Relaxed structures from a DFT study of interstitial H near the interface of Si4O5N2 on Si(001)

They can include metastable forms and reference structures, such as a clean host or a free molecule. Learned potentials proposed many of the starting structures, and made any amorphous part.

A periodic cell (H13N44O108Si308, charge +1), relaxed in HSE06:
473
Lattice="11.5491 11.5491 0 -11.5491 11.5491 0 -0.5436 -0.5228 28.8671" pbc="T T T"
O -0.636 7.277 0.161
O -0.634 18.833 0.164
O -8.247 11.317 0.347
O 3.301 11.318 0.349
O -11.158 11.352 0.33
O 0.39 11.352 0.33
Si -1.25 11.417 0.526
Si 10.3 11.418 0.522
Si -2.248 3.83 0.576
O 5.15 6.028 0.618
Si -6.607 11.246 0.635
Si 4.942 11.248 0.638
Si -2.248 15.38 0.579
O 5.155 17.578 0.615
Si 2.196 3.561 0.665
Si -6.974 7.537 0.678
Si 4.575 7.537 0.681
Si 2.195 15.114 0.665
Si -6.367 14.838 0.834
Si 5.182 14.84 0.835
Si -2.076 7.443 1.001
Si 2.276 7.583 1.044
Si -2.074 18.995 1.003
Si 2.275 19.132 1.042
Si -9.704 11.35 1.14
Si 1.844 11.351 1.141
Si -1.984 13.336 1.833
Si 9.564 13.335 1.832
O -5.993 8.074 1.86
O 5.555 8.073 1.865
Si 1.797 5.521 2.045
Si -1.994 9.572 1.974
Si 9.556 9.574 1.974
Si 1.795 17.071 2.045
Si -6.066 13.007 2.14
Si 5.483 13.009 2.141
Si -6.082 16.784 2.056
Si 5.468 16.786 2.055
Si -2.168 5.512 2.23
Si -9.706 13.377 2.245
Si 1.842 13.379 2.244
Si -2.17 17.064 2.231
Si -6.015 9.664 2.303
Si 5.534 9.664 2.304
Si 1.816 9.422 2.398
Si 1.816 20.97 2.397
Si -3.968 13.269 3.271
Si 7.581 13.268 3.271
Si -0.191 1.859 3.424
Si -4.155 5.6 3.426
Si -0.148 5.556 3.438
Si -3.932 9.649 3.4
Si 7.618 9.65 3.4
Si -0.191 13.409 3.425
Si -4.156 17.149 3.427
Si -0.149 17.106 3.439
Si 3.648 5.559 3.524
Si -0.211 9.452 3.529
Si 3.648 17.109 3.522
Si -0.211 21.002 3.529
Si -7.848 13.272 3.641
Si 3.7 13.273 3.641
Si -7.861 9.566 3.753
Si 3.688 9.566 3.754
Si -4.05 7.607 4.712
Si 7.498 7.607 4.712
Si -4.052 15.195 4.743
Si 7.497 15.195 4.743
Si -0.194 7.495 4.822
Si -0.186 11.448 4.792
Si 11.364 11.448 4.792
Si -3.967 11.482 4.825
Si 7.582 11.483 4.825
Si -0.195 19.044 4.823
Si -0.172 3.702 4.87
Si 3.698 7.513 4.885
Si -7.849 15.232 4.927
Si 3.7 15.233 4.926
Si -0.172 15.252 4.871
Si 3.697 19.062 4.885
Si -7.908 11.448 5.062
Si 3.641 11.449 5.062
Si -2.143 7.531 6.142
Si -2.144 19.08 6.143
Si -2.136 3.698 6.169
Si 1.746 3.682 6.244
Si 1.735 7.533 6.194
Si -5.909 7.555 6.19
Si 5.64 7.555 6.191
Si -5.891 11.426 6.227
Si -2.073 11.444 6.197
Si 5.658 11.426 6.227
Si 9.476 11.443 6.198
Si -5.904 15.22 6.223
Si -2.136 15.248 6.17
Si 1.746 15.232 6.244
Si 5.645 15.22 6.222
Si 1.734 19.082 6.194
Si -9.883 11.435 6.261
Si 1.667 11.436 6.261
Si -2.13 5.628 7.543
Si -2.106 9.479 7.511
Si 1.709 9.475 7.538
Si 9.443 9.479 7.513
Si -2.131 17.177 7.545
Si 1.709 21.024 7.54
Si 1.722 1.781 7.619
Si -5.902 5.626 7.556
Si 1.746 5.628 7.583
Si -5.932 9.482 7.556
Si 5.618 9.482 7.556
Si -5.924 13.315 7.599
Si -2.098 13.342 7.577
Si 1.723 13.331 7.619
Si 5.625 13.315 7.598
Si 9.453 13.341 7.576
Si -5.902 17.176 7.557
Si 1.745 17.178 7.583
Si -4.016 5.631 8.949
Si -0.195 5.633 8.925
Si 3.698 5.634 8.918
Si -7.901 9.498 8.872
Si -4.01 9.492 8.91
Si -0.192 9.488 8.902
Si 3.649 9.498 8.871
Si 7.538 9.491 8.912
Si -7.871 13.303 8.924
Si -4.016 13.31 8.947
Si 3.679 13.304 8.924
Si 7.535 13.307 8.946
Si -0.196 17.183 8.926
Si 3.699 17.183 8.917
Si -0.193 21.036 8.904
Si -0.187 1.78 8.962
Si -0.187 13.331 8.961
Si -4.017 17.181 8.951
Si -0.177 -0.16 10.312
Si -4.028 3.684 10.274
Si -0.174 3.7 10.293
Si -7.89 7.598 10.253
Si -4.019 7.584 10.277
Si -0.174 7.59 10.267
Si 3.66 7.599 10.253
Si 7.53 7.584 10.281
Si -7.892 11.383 10.287
Si -4.027 11.39 10.32
Si -0.176 11.389 10.31
Si 3.66 11.382 10.285
Si 7.524 11.39 10.322
Si -7.864 15.228 10.262
Si -4.03 15.234 10.277
Si -0.176 15.249 10.293
Si 3.686 15.23 10.261
Si -0.176 19.139 10.27
Si -2.112 3.645 11.611
Si 1.77 3.66 11.633
Si -2.087 7.611 11.62
Si 1.745 7.563 11.648
Si -5.967 7.665 11.604
Si 5.581 7.665 11.607
Si -5.953 15.239 11.63
Si -2.113 15.198 11.612
Si 1.77 15.213 11.63
Si 5.601 15.238 11.627
Si 1.745 19.112 11.649
Si -2.088 19.16 11.625
Si -9.789 11.381 11.687
Si -5.984 11.393 11.662
Si -2.094 11.399 11.679
Si 1.762 11.382 11.682
Si 5.565 11.391 11.663
Si 9.455 11.395 11.682
Si -2.067 5.618 12.83
Si -6.012 5.702 12.841
Si 5.534 5.702 12.845
Si -2.068 17.167 12.835
Si 1.762 5.592 12.955
Si -5.986 13.312 13.015
Si -2.106 13.316 13.049
Si 5.564 13.313 13.013
Si 1.754 17.141 12.956
Si -2.105 1.765 13.051
Si 1.743 1.76 13.058
Si -9.75 9.462 13.075
Si -5.938 9.526 13.108
Si -2.103 9.496 13.066
Si 1.804 9.464 13.074
Si 5.616 9.526 13.11
Si 9.446 9.495 13.073
Si 1.746 13.309 13.05
Si -4.029 5.777 14.03
Si -4.034 17.331 14.029
Si -0.212 5.426 14.233
Si -0.214 16.992 14.241
Si 3.691 5.681 14.31
Si 3.694 17.223 14.3
Si -0.189 1.708 14.439
Si -0.156 9.432 14.387
Si -4.066 13.283 14.374
Si -0.184 13.268 14.429
Si 7.483 13.277 14.374
Si -7.878 13.365 14.43
Si 3.67 13.367 14.425
Si -0.154 20.967 14.394
Si -7.841 9.462 14.52
Si 3.711 9.465 14.523
Si -3.992 9.64 14.505
Si 7.555 9.627 14.513
Si -4.23 3.866 15.275
Si -4.222 15.418 15.274
Si -0.102 7.36 15.497
Si -0.13 18.912 15.525
Si 7.53 7.546 15.581
Si -4.051 7.56 15.576
Si 3.609 3.811 15.738
Si 3.596 15.359 15.734
Si -0.268 3.617 15.832
Si -11.738 11.311 15.805
Si -0.186 11.324 15.798
Si -7.823 11.452 15.808
Si 3.731 11.457 15.806
Si -0.271 15.169 15.824
Si -7.824 7.472 15.86
Si 3.744 7.482 15.876
Si -3.936 11.542 16.052
Si 7.62 11.541 16.051
Si -2.496 3.853 16.737
Si -2.074 7.035 16.681
Si -2.488 15.412 16.739
Si -5.929 15.994 16.787
Si 5.608 15.986 16.785
Si -2.068 18.625 16.773
Si -5.788 6.785 16.937
Si 5.789 6.794 16.947
Si 1.698 6.869 16.921
Si 1.681 18.421 16.918
Si -9.808 11.739 17.015
Si 1.744 11.738 17.012
H -9.828 13.239 17.012
H 1.717 13.237 17.018
Si 1.705 4.361 17.062
Si 1.693 15.92 17.057
Si -5.982 11.51 17.301
Si 5.574 11.52 17.299
N -2.268 5.444 17.422
N -2.262 16.974 17.416
Si -1.874 11.516 17.459
Si 9.677 11.506 17.471
O -3.253 2.77 17.775
O -3.257 14.297 17.751
O 1.292 7.836 18.238
O -6.193 10.109 18.194
O 5.36 10.122 18.19
O 1.377 19.379 18.223
H -0.587 7.831 18.313
O -5.514 15.491 18.328
O 6.036 15.501 18.331
N -1.6 7.654 18.422
O -2.047 10.204 18.428
O 9.462 10.23 18.449
N -5.907 12.889 18.418
N 5.637 12.899 18.421
N -1.793 19.181 18.408
O -1.307 1.111 18.529
O -5.248 6.959 18.489
O 6.292 6.971 18.502
O -1.321 12.647 18.54
O 1.976 15.255 18.54
O 1.978 3.715 18.553
Si -4.653 14.14 18.587
Si 6.889 14.145 18.598
Si -1.819 5.951 18.954
Si -1.856 17.558 18.95
Si 1.846 11.502 19.347
Si -9.706 11.491 19.35
Si -2.169 20.486 19.416
O -0.385 5.445 19.462
O -8.137 8.661 19.549
O 3.413 8.665 19.498
Si -2.171 8.99 19.467
Si -7.131 9.934 19.532
Si 4.429 9.944 19.527
O -0.426 16.999 19.465
N -7.99 11.439 19.601
N 3.557 11.445 19.602
Si 1.821 8.375 19.686
Si 1.804 19.915 19.678
Si -7.009 12.86 19.784
Si 4.533 12.871 19.789
N 1.048 1.484 19.941
Si -4.424 7.044 19.876
N 1.043 13.034 19.938
Si -4.41 18.611 19.886
Si -0.678 1.311 20.03
Si 1.93 3.027 20.026
N -3.747 8.649 19.978
N 7.796 8.667 20.014
N -10.36 9.985 20.041
Si -0.68 12.865 20.034
Si 1.918 14.592 20.021
N -3.031 5.962 20.109
N 1.195 9.984 20.05
O -4.142 13.848 20.084
O 7.398 13.856 20.094
N -3.067 17.476 20.13
N -8.062 14.059 20.568
N 3.474 14.068 20.566
O 1.376 7.098 20.671
O 1.354 18.65 20.673
O -1.173 20.576 20.745
Si 0.473 5.696 20.837
O -1.163 9.035 20.765
O -6.137 9.679 20.782
O 5.4 9.694 20.79
O -3.991 11.229 20.787
O 7.542 11.24 20.826
Si 0.437 17.255 20.819
O -1.396 2.485 20.896
H -5.41 6.815 20.929
H 6.136 6.838 20.929
O -0.932 11.53 20.901
O 10.616 11.534 20.902
O -1.398 14.029 20.904
O 1.336 4.288 20.976
O 1.318 15.845 20.961
Si -4.545 9.734 21.051
Si 7.002 9.735 21.071
Si -0.072 10.204 21.195
Si -4.498 12.724 21.214
Si 7.039 12.732 21.23
Si -0.095 21.735 21.174
N -6.176 12.692 21.327
N 5.36 12.713 21.333
Si -2.518 5.662 21.738
Si -2.539 17.194 21.738
N -0.785 5.892 22.027
N -0.804 17.427 22.033
H -8.634 12.047 22.079
H 2.9 12.064 22.082
Si -7.661 13.142 22.069
Si 3.874 13.158 22.072
O -2.903 4.163 22.18
O -2.914 15.696 22.214
Si -2.295 2.669 22.258
Si -2.297 14.211 22.267
O -3.553 13.189 22.434
O 7.985 13.219 22.444
O -3.467 6.7 22.53
O -4.232 9.25 22.57
O 7.289 9.255 22.6
O -3.471 18.233 22.559
O -11 10.363 22.66
O 0.561 10.375 22.676
Si -4.333 7.812 23.317
Si 7.211 7.806 23.323
O -5.918 7.437 23.366
O 5.625 7.421 23.377
O -1.397 2.45 23.571
O -7.586 13.578 23.636
O 3.955 13.59 23.64
O -1.393 13.978 23.574
Si -0.588 6.173 23.729
H 1.234 16.269 23.741
Si -0.598 17.716 23.726
H 1.199 4.68 23.764
O -0.743 7.751 24.089
O -0.754 19.297 24.088
Si -10.543 10.888 24.154
Si 1.015 10.895 24.178
N 0.851 5.454 24.312
O -8.32 8.087 24.343
N 0.846 17.007 24.313
H -4.471 4.365 24.352
O -1.926 5.549 24.422
O 3.227 8.085 24.351
O -9.044 11.496 24.362
O 2.515 11.498 24.373
H -4.479 15.928 24.352
O -1.919 17.091 24.447
O 0.039 0.548 24.598
O 0.047 12.098 24.626
Si -6.843 7.511 24.697
Si 4.706 7.508 24.706
Si -1.068 1.661 24.943
N -3.725 7.752 24.913
Si -7.964 12.586 24.914
Si 3.59 12.597 24.919
N -3.73 19.3 24.922
Si -1.068 13.21 24.955
N 0.884 9.486 25.133
N 0.881 21.035 25.122
N -4.44 4.954 25.169
N -4.442 16.505 25.179
Si -3.171 6.092 25.314
Si -3.172 17.643 25.319
O -6.937 6.026 25.372
O 4.606 6.028 25.393
Si -0.636 8.758 25.366
O -6.643 11.804 25.425
O 4.913 11.817 25.428
Si -0.64 20.305 25.359
Si -9.354 8.496 25.546
O -1.762 9.905 25.467
O 9.787 9.908 25.465
Si 2.197 8.493 25.555
O -2.337 12.458 25.62
O 9.212 12.461 25.611
N -6.175 8.615 25.834
N 5.372 8.62 25.837
O -0.539 2.769 25.982
Si 1.343 5.539 25.969
Si -4.496 8.832 26.041
Si 7.052 8.834 26.044
N -4.281 10.552 26.038
N 7.269 10.555 26.043
O -0.548 14.324 25.989
Si 1.341 17.093 25.966
O -8.503 13.509 26.125
O 3.045 13.514 26.131
Si -5.811 5.145 26.174
O 1.799 7.067 26.211
Si -5.811 16.696 26.184
O 1.804 18.62 26.209
Si -2.652 11.011 26.271
Si 8.898 11.014 26.267
O 2.472 4.463 26.391
O 2.474 16.02 26.392
O -0.651 7.907 26.732
O -8.594 9.364 26.662
O 2.954 9.359 26.674
Si -5.631 11.462 26.664
Si 5.922 11.466 26.667
O -0.65 19.461 26.731
N -6.45 15.226 26.808
N 5.099 15.229 26.806
N -2.672 6.165 26.931
N -2.674 17.718 26.939
N -0.003 5.242 27.006
Si -8.144 14.839 27.018
Si 3.404 14.846 27.02
N -0.002 16.798 27.008
Si -7.102 9.094 27.188
Si 4.45 9.096 27.193
O -5.086 12.844 27.308
O 6.467 12.848 27.314
Si -0.403 3.603 27.354
O -5.244 6.033 27.419
Si -1.085 6.505 27.428
Si -0.403 15.161 27.357
O -5.244 17.578 27.433
Si -1.086 18.06 27.428
O -4.089 8.377 27.548
O 7.453 8.38 27.556
Si -3.912 6.795 27.943
N -6.459 10.533 27.892
N 5.089 10.538 27.893
O -2.33 11.011 27.862
O 9.223 11.019 27.858
Si -5.48 14.298 27.942
Si 6.068 14.302 27.943
Si -3.914 18.348 27.949
O 0.709 2.837 28.224
O -7.179 7.892 28.245
O 0.711 14.391 28.223
O -1.679 3.579 28.309
O 4.376 7.895 28.252
O -1.674 15.139 28.319
O -4.128 3.428 28.509
O -4.125 14.967 28.506
H 1.215 7.289 28.552
H 1.217 18.839 28.55
N -8.365 14.541 28.731
N 3.183 14.547 28.733

A periodic cell (H13N44O108Si308, net moment 1 μB), relaxed in HSE06:
473
Lattice="11.5491 11.5491 0 -11.5491 11.5491 0 -0.5436 -0.5228 28.8671" pbc="T T T"
O -0.636 7.281 0.163
O -0.635 18.83 0.163
O -8.248 11.319 0.349
O 3.3 11.318 0.348
O -11.158 11.353 0.331
O 0.39 11.353 0.331
Si -1.251 11.417 0.524
Si 10.299 11.417 0.525
Si -2.249 3.829 0.575
O 5.15 6.03 0.616
Si -6.607 11.248 0.636
Si 4.941 11.247 0.634
Si -2.248 15.378 0.574
O 5.149 17.579 0.616
Si 2.195 3.564 0.665
Si -6.976 7.538 0.68
Si 4.574 7.538 0.679
Si 2.195 15.112 0.665
Si -6.369 14.839 0.833
Si 5.181 14.839 0.833
Si -2.076 7.445 1.002
Si 2.274 7.585 1.043
Si -2.075 18.994 1.002
Si 2.274 19.134 1.044
Si -9.705 11.351 1.141
Si 1.844 11.351 1.141
Si -1.984 13.336 1.832
Si 9.565 13.336 1.832
O -5.994 8.074 1.863
O 5.556 8.074 1.861
Si 1.796 5.523 2.044
Si -1.994 9.573 1.975
Si 9.556 9.573 1.975
Si 1.797 17.072 2.045
Si -6.066 13.01 2.139
Si 5.483 13.008 2.139
Si -6.082 16.786 2.054
Si 5.466 16.785 2.054
Si -2.168 5.513 2.228
Si -9.706 13.38 2.245
Si 1.843 13.379 2.244
Si -2.168 17.062 2.228
Si -6.015 9.665 2.303
Si 5.534 9.664 2.302
Si 1.816 9.423 2.398
Si 1.817 20.972 2.398
Si -3.968 13.27 3.27
Si 7.581 13.269 3.269
Si -0.19 1.86 3.424
Si -4.155 5.601 3.424
Si -0.148 5.558 3.437
Si -3.931 9.65 3.4
Si 7.618 9.65 3.399
Si -0.19 13.409 3.423
Si -4.155 17.149 3.424
Si -0.148 17.106 3.437
Si 3.649 5.56 3.522
Si -0.211 9.454 3.529
Si 3.648 17.11 3.523
Si -0.21 21.002 3.529
Si -7.848 13.273 3.641
Si 3.701 13.273 3.64
Si -7.86 9.567 3.754
Si 3.689 9.567 3.752
Si -4.05 7.607 4.711
Si 7.5 7.607 4.71
Si -4.051 15.196 4.741
Si 7.498 15.196 4.741
Si -0.194 7.496 4.821
Si -0.186 11.449 4.792
Si 11.365 11.449 4.792
Si -3.967 11.484 4.825
Si 7.583 11.483 4.824
Si -0.193 19.044 4.822
Si -0.17 3.704 4.868
Si 3.698 7.514 4.884
Si -7.848 15.234 4.926
Si 3.701 15.234 4.926
Si -0.17 15.252 4.869
Si 3.698 19.063 4.885
Si -7.907 11.45 5.062
Si 3.642 11.449 5.061
Si -2.143 7.532 6.141
Si -2.141 19.08 6.141
Si -2.135 3.7 6.165
Si 1.747 3.683 6.242
Si 1.735 7.534 6.192
Si -5.907 7.556 6.191
Si 5.642 7.555 6.189
Si -5.89 11.428 6.228
Si -2.074 11.446 6.197
Si 5.66 11.427 6.225
Si 9.478 11.445 6.196
Si -5.903 15.221 6.222
Si -2.135 15.248 6.167
Si 1.747 15.233 6.242
Si 5.646 15.222 6.221
Si 1.736 19.083 6.194
Si -9.881 11.437 6.261
Si 1.667 11.437 6.258
Si -2.131 5.629 7.542
Si -2.106 9.481 7.511
Si 1.709 9.476 7.536
Si 9.447 9.48 7.51
Si -2.126 17.176 7.542
Si 1.711 21.026 7.539
Si 1.725 1.783 7.619
Si -5.9 5.627 7.557
Si 1.746 5.628 7.581
Si -5.93 9.483 7.556
Si 5.62 9.483 7.553
Si -5.922 13.317 7.6
Si -2.098 13.345 7.576
Si 1.723 13.331 7.616
Si 5.628 13.317 7.596
Si 9.457 13.345 7.572
Si -5.899 17.176 7.555
Si 1.747 17.178 7.583
Si -4.014 5.633 8.95
Si -0.196 5.633 8.923
Si 3.7 5.635 8.914
Si -7.899 9.499 8.871
Si -4.009 9.493 8.912
Si -0.192 9.49 8.9
Si 3.65 9.5 8.867
Si 7.542 9.492 8.907
Si -7.868 13.306 8.925
Si -4.014 13.312 8.95
Si 3.68 13.306 8.919
Si 7.54 13.314 8.94
Si -4.011 17.178 8.946
Si -0.193 17.183 8.927
Si 3.7 17.184 8.918
Si -0.19 21.038 8.903
Si -0.184 1.783 8.961
Si -0.187 13.333 8.957
Si 3.661 7.6 10.246
Si -0.173 -0.158 10.311
Si -4.025 3.685 10.274
Si -0.175 3.701 10.293
Si -7.888 7.601 10.253
Si -4.017 7.586 10.28
Si -0.178 7.589 10.263
Si 7.539 7.581 10.271
Si -7.887 11.385 10.285
Si -4.023 11.392 10.323
Si -0.176 11.393 10.307
Si 3.662 11.385 10.279
Si 7.532 11.396 10.31
Si -7.864 15.233 10.263
Si -4.027 15.237 10.28
Si -0.171 15.248 10.294
Si 3.686 15.228 10.26
Si -0.172 19.14 10.27
Si -2.111 3.648 11.614
Si 1.772 3.664 11.634
Si -2.086 7.611 11.625
Si 1.743 7.565 11.636
Si -5.966 7.667 11.606
Si 5.589 7.667 11.589
Si 5.575 11.404 11.645
Si -5.954 15.245 11.633
Si -2.108 15.196 11.613
Si 1.774 15.211 11.634
Si 5.601 15.238 11.623
Si -2.084 19.16 11.623
Si -9.784 11.383 11.685
Si -5.982 11.395 11.663
Si -2.09 11.396 11.682
Si 1.762 11.387 11.675
Si 9.458 11.397 11.679
Si 1.748 19.114 11.65
Si -2.067 5.618 12.834
Si -6.012 5.7 12.836
Si 5.537 5.718 12.847
Si -2.063 17.167 12.832
Si -2.106 1.763 13.05
Si 1.747 5.602 12.956
Si -5.983 13.318 13.016
Si 5.567 13.314 13.011
Si 1.758 17.142 12.957
Si 1.746 1.763 13.056
Si -9.744 9.466 13.077
Si -5.931 9.529 13.11
Si -2.096 9.496 13.074
Si 1.798 9.465 13.054
Si 5.639 9.533 13.073
Si 9.452 9.497 13.071
Si -2.101 13.314 13.051
Si 1.753 13.307 13.057
Si -4.034 5.779 14.026
Si -4.027 17.329 14.027
Si -0.217 5.443 14.246
Si -0.211 16.992 14.241
Si 3.68 5.676 14.293
Si 3.697 17.227 14.299
Si -0.186 1.707 14.431
Si -0.145 9.42 14.394
Si 3.732 9.468 14.448
Si -4.064 13.279 14.375
Si -0.179 13.26 14.434
Si 7.482 13.278 14.376
Si -7.876 13.378 14.429
Si 3.68 13.362 14.434
Si -0.149 20.969 14.394
Si -7.835 9.466 14.522
Si -3.991 9.628 14.512
Si 7.559 9.629 14.506
Si -4.223 3.867 15.273
Si -4.221 15.416 15.272
Si -0.131 7.363 15.529
Si -0.121 18.913 15.525
Si -4.02 7.543 15.576
Si -4.009 19.094 15.572
Si 3.599 3.83 15.748
Si 3.607 15.363 15.733
Si -0.277 3.61 15.822
Si -11.735 11.314 15.803
Si -0.182 11.315 15.802
Si 3.744 11.432 15.79
Si -7.818 11.461 15.81
Si -0.267 15.167 15.823
Si -7.808 7.473 15.863
Si 3.737 7.679 16.077
Si -3.931 11.541 16.052
Si 7.616 11.539 16.054
Si -2.491 3.861 16.742
Si -2.486 15.414 16.74
Si -2.071 7.075 16.77
Si -5.927 16.002 16.781
Si 5.617 15.997 16.784
Si -2.061 18.628 16.768
Si -5.765 6.797 16.939
Si 1.657 6.832 16.938
Si 5.803 6.795 16.94
Si 1.694 18.425 16.916
Si -9.806 11.741 17.016
Si 1.759 11.723 17.004
H -9.831 13.24 17.009
H 1.747 13.223 16.997
Si 1.681 4.353 17.061
H 3.51 8.782 17.105
Si 1.7 15.92 17.052
Si -5.978 11.517 17.308
Si 5.574 11.505 17.316
N -2.259 5.424 17.416
N -2.255 16.977 17.413
Si -1.872 11.509 17.467
Si 9.676 11.51 17.47
O -3.263 2.752 17.755
O -3.259 14.307 17.756
O -6.195 10.122 18.205
O 5.385 10.131 18.246
O 1.391 19.381 18.223
O 1.369 7.772 18.263
O -5.515 15.499 18.323
O 6.035 15.5 18.327
N -1.798 7.634 18.404
O -2.085 10.23 18.441
O 9.466 10.231 18.445
N -5.911 12.9 18.422
N 5.631 12.901 18.416
N -1.79 19.185 18.404
O -1.311 1.11 18.532
O 1.97 3.7 18.545
O -5.255 6.976 18.493
O 6.331 6.962 18.49
O -1.315 12.659 18.529
O 1.976 15.258 18.537
Si -4.656 14.148 18.591
Si 6.888 14.145 18.59
Si -1.856 6.012 18.95
Si -1.849 17.562 18.947
Si 1.842 11.49 19.344
Si -2.17 8.94 19.412
Si -9.707 11.499 19.354
Si -2.165 20.489 19.414
O -0.427 5.457 19.471
Si -7.124 9.949 19.549
O -0.419 17.006 19.462
O -8.13 8.673 19.561
O 3.414 8.666 19.609
Si 4.425 9.941 19.569
N 3.554 11.444 19.61
N -7.993 11.452 19.608
Si 1.808 8.357 19.698
Si 1.814 19.921 19.679
Si -7.016 12.876 19.788
Si 4.53 12.87 19.784
N 1.04 1.485 19.945
Si -4.413 7.069 19.878
N 1.042 13.033 19.93
Si -4.398 18.615 19.883
Si -0.685 1.312 20.035
Si 1.913 3.038 20.028
N -3.754 8.672 20.012
N 7.802 8.671 20.02
N -10.358 9.989 20.042
N 1.182 9.982 20.034
Si -0.681 12.863 20.028
Si 1.916 14.587 20.016
N -3.069 5.933 20.128
O -4.148 13.861 20.09
O 7.397 13.855 20.089
N -3.055 17.481 20.131
N -8.076 14.072 20.57
N 3.473 14.069 20.564
O 1.352 7.102 20.709
O -1.178 9.028 20.744
O 1.362 18.653 20.674
O -1.167 20.573 20.743
Si 0.437 5.707 20.827
O -6.141 9.714 20.807
O 5.41 9.706 20.828
O -3.997 11.247 20.823
O 7.552 11.245 20.825
Si 0.446 17.257 20.816
O -1.407 2.479 20.905
H -5.415 6.845 20.923
H 6.143 6.84 20.922
O -0.935 11.535 20.901
O 10.614 11.531 20.905
O -1.4 14.03 20.9
O 1.313 4.295 20.966
O 1.321 15.845 20.958
Si -4.54 9.744 21.072
Si 7.013 9.741 21.079
Si -0.097 10.187 21.168
Si -4.506 12.739 21.226
Si 7.038 12.735 21.226
Si -0.093 21.735 21.172
N -6.186 12.719 21.333
N 5.359 12.713 21.33
Si -2.542 5.65 21.734
Si -2.528 17.2 21.736
N -0.809 5.878 22.037
N -0.794 17.432 22.033
H -8.645 12.063 22.084
H 2.896 12.064 22.081
Si -7.673 13.159 22.07
Si 3.872 13.156 22.065
O -2.917 4.154 22.214
O -2.902 15.705 22.218
Si -2.304 2.666 22.266
Si -2.294 14.216 22.263
O -3.565 13.216 22.447
O 7.976 13.214 22.448
O -3.471 6.685 22.563
O -4.248 9.26 22.602
O 7.314 9.26 22.608
O -3.46 18.236 22.564
O -11 10.361 22.663
O 0.546 10.362 22.659
Si -4.337 7.811 23.321
Si 7.221 7.81 23.323
O -5.923 7.429 23.376
O 5.635 7.427 23.376
O -1.4 2.435 23.575
O -7.597 13.587 23.642
O 3.952 13.586 23.637
O -1.39 13.98 23.572
H 1.248 4.739 23.73
Si -0.602 6.166 23.726
H 1.258 16.293 23.732
Si -0.593 17.718 23.724
O -0.762 7.746 24.089
O -0.755 19.298 24.087
Si -10.543 10.885 24.156
Si 1.007 10.883 24.152
N 0.843 5.458 24.314
O 3.228 8.081 24.347
N 0.851 17.01 24.315
H -4.477 4.376 24.353
O -8.325 8.084 24.351
O -9.044 11.493 24.367
O 2.506 11.492 24.364
H -4.473 15.925 24.351
O -1.919 5.54 24.455
O -1.91 17.092 24.454
O 0.04 0.541 24.611
O 0.042 12.087 24.614
Si -6.845 7.511 24.703
Si 4.709 7.509 24.699
Si -1.069 1.657 24.947
N -3.733 7.75 24.924
Si -7.967 12.59 24.913
Si 3.582 12.589 24.91
Si -1.065 13.204 24.947
N -3.728 19.298 24.926
N 0.88 9.479 25.12
N 0.879 21.032 25.127
N -4.443 4.954 25.18
N -4.437 16.501 25.178
Si -3.174 6.094 25.319
Si -3.169 17.641 25.319
O -6.943 6.029 25.388
O 4.611 6.026 25.384
Si -0.641 8.753 25.359
O -6.644 11.81 25.426
O 4.905 11.81 25.424
Si -0.642 20.303 25.36
Si 2.194 8.491 25.547
O -1.764 9.904 25.471
O 9.784 9.904 25.47
Si -9.357 8.494 25.553
O -2.336 12.459 25.619
O 9.212 12.459 25.621
N -6.181 8.619 25.838
N 5.371 8.617 25.837
O -0.54 2.765 25.986
Si 1.339 5.541 25.965
Si -4.5 8.833 26.045
Si 7.051 8.831 26.045
N -4.283 10.554 26.043
N 7.266 10.553 26.043
O -0.538 14.313 25.986
Si 1.342 17.091 25.967
O -8.506 13.508 26.13
O 3.044 13.508 26.127
Si -5.813 5.147 26.181
O 1.804 7.066 26.215
Si -5.809 16.694 26.178
O 1.804 18.617 26.221
Si -2.653 11.011 26.269
Si 8.896 11.011 26.27
O 2.47 4.465 26.391
O 2.471 16.015 26.394
O -0.65 7.908 26.731
O -8.599 9.364 26.67
O 2.951 9.361 26.665
Si -5.632 11.465 26.663
Si 5.917 11.464 26.662
O -0.652 19.456 26.73
N -6.452 15.228 26.806
N 5.096 15.228 26.807
N -2.678 6.169 26.94
N -2.676 17.714 26.941
N -0.005 5.245 27.007
Si -8.147 14.841 27.016
Si 3.402 14.84 27.016
N -0.003 16.793 27.007
Si -7.105 9.097 27.191
Si 4.445 9.095 27.188
O -5.086 12.846 27.311
O 6.461 12.845 27.31
Si -0.404 3.606 27.352
O -5.248 6.03 27.431
Si -1.089 6.507 27.427
Si -0.403 15.154 27.351
O -5.246 17.578 27.43
Si -1.088 18.055 27.427
O -4.1 8.381 27.557
O 7.451 8.379 27.558
Si -3.917 6.799 27.948
N -6.462 10.537 27.893
N 5.085 10.536 27.89
O -2.331 11.014 27.862
O 9.219 11.013 27.862
Si -5.483 14.3 27.941
Si 6.066 14.299 27.94
Si -3.916 18.346 27.948
O 0.706 2.84 28.226
O 4.369 7.896 28.25
O 0.706 14.388 28.227
O -1.679 3.582 28.309
O -7.18 7.897 28.251
O -1.68 15.128 28.308
O -4.129 3.421 28.509
O -4.13 14.971 28.51
H 1.215 7.292 28.551
H 1.214 18.842 28.553
N -8.367 14.545 28.731
N 3.182 14.542 28.731
